Relaxed crystal structures

Cu4GeO4 (P42/nmc), relaxed in r2SCAN+U:
{"group": "P4_2/nmc", "origin": 1, "cell": {"a": 5.73, "c": 8.89}, "sites": [["Ge", "2a", 0, 0, 0], ["Cu", "8e", 0.25, 0.25, 0.25], ["O", "8g", 0, 0.2481, 0.1166]]}

Cu2O (Fd-3m), relaxed in r2SCAN+U:
{"group": "Fd-3m", "origin": 2, "cell": {"a": 8.427}, "sites": [["O", "8a", 0.125, 0.125, 0.125], ["Cu", "16c", 0, 0, 0]]}

NaCu3O2 (R-3m), relaxed in r2SCAN+U:
{"group": "R-3m", "cell": {"a": 5.993, "c": 8.37}, "sites": [["Na", "3a", 0, 0, 0], ["Cu", "9e", 0.5, 0, 0], ["O", "6c", 0, 0, 0.2615]]}

Cu2O(SeO3) (P21/c), relaxed in r2SCAN+U:
{"group": "P2_1/n", "cell": {"a": 6.98, "b": 5.97, "c": 8.485, "beta": 92.39}, "sites": [["Cu", "2a", 0, 0, 0], ["Cu", "2b", 0.5, 0, 0], ["Cu", "4e", 0.2474, 0.2952, 0.2407], ["Se", "4e", 0.2647, 0.0769, 0.598], ["O", "4e", 0.2531, 0.0317, 0.1003], ["O", "4e", 0.3109, 0.0631, 0.3992], ["O", "4e", 0.0518, 0.2132, 0.5989], ["O", "4e", 0.4195, 0.284, 0.6572]]}

Cu2O(SeO3) (C2/m), relaxed in r2SCAN+U:
{"group": "C2/m", "cell": {"a": 9.224, "b": 6.526, "c": 8.426, "beta": 125.77}, "sites": [["Cu", "4e", 0.25, 0.25, 0], ["Cu", "4i", 0.0798, 0, 0.2087], ["Se", "4i", 0.6501, 0, 0.3317], ["O", "4i", 0.1611, 0, 0.0192], ["O", "4i", 0.3138, 0, 0.4486], ["O", "8j", 1.0064, 0.2968, 0.216]]}
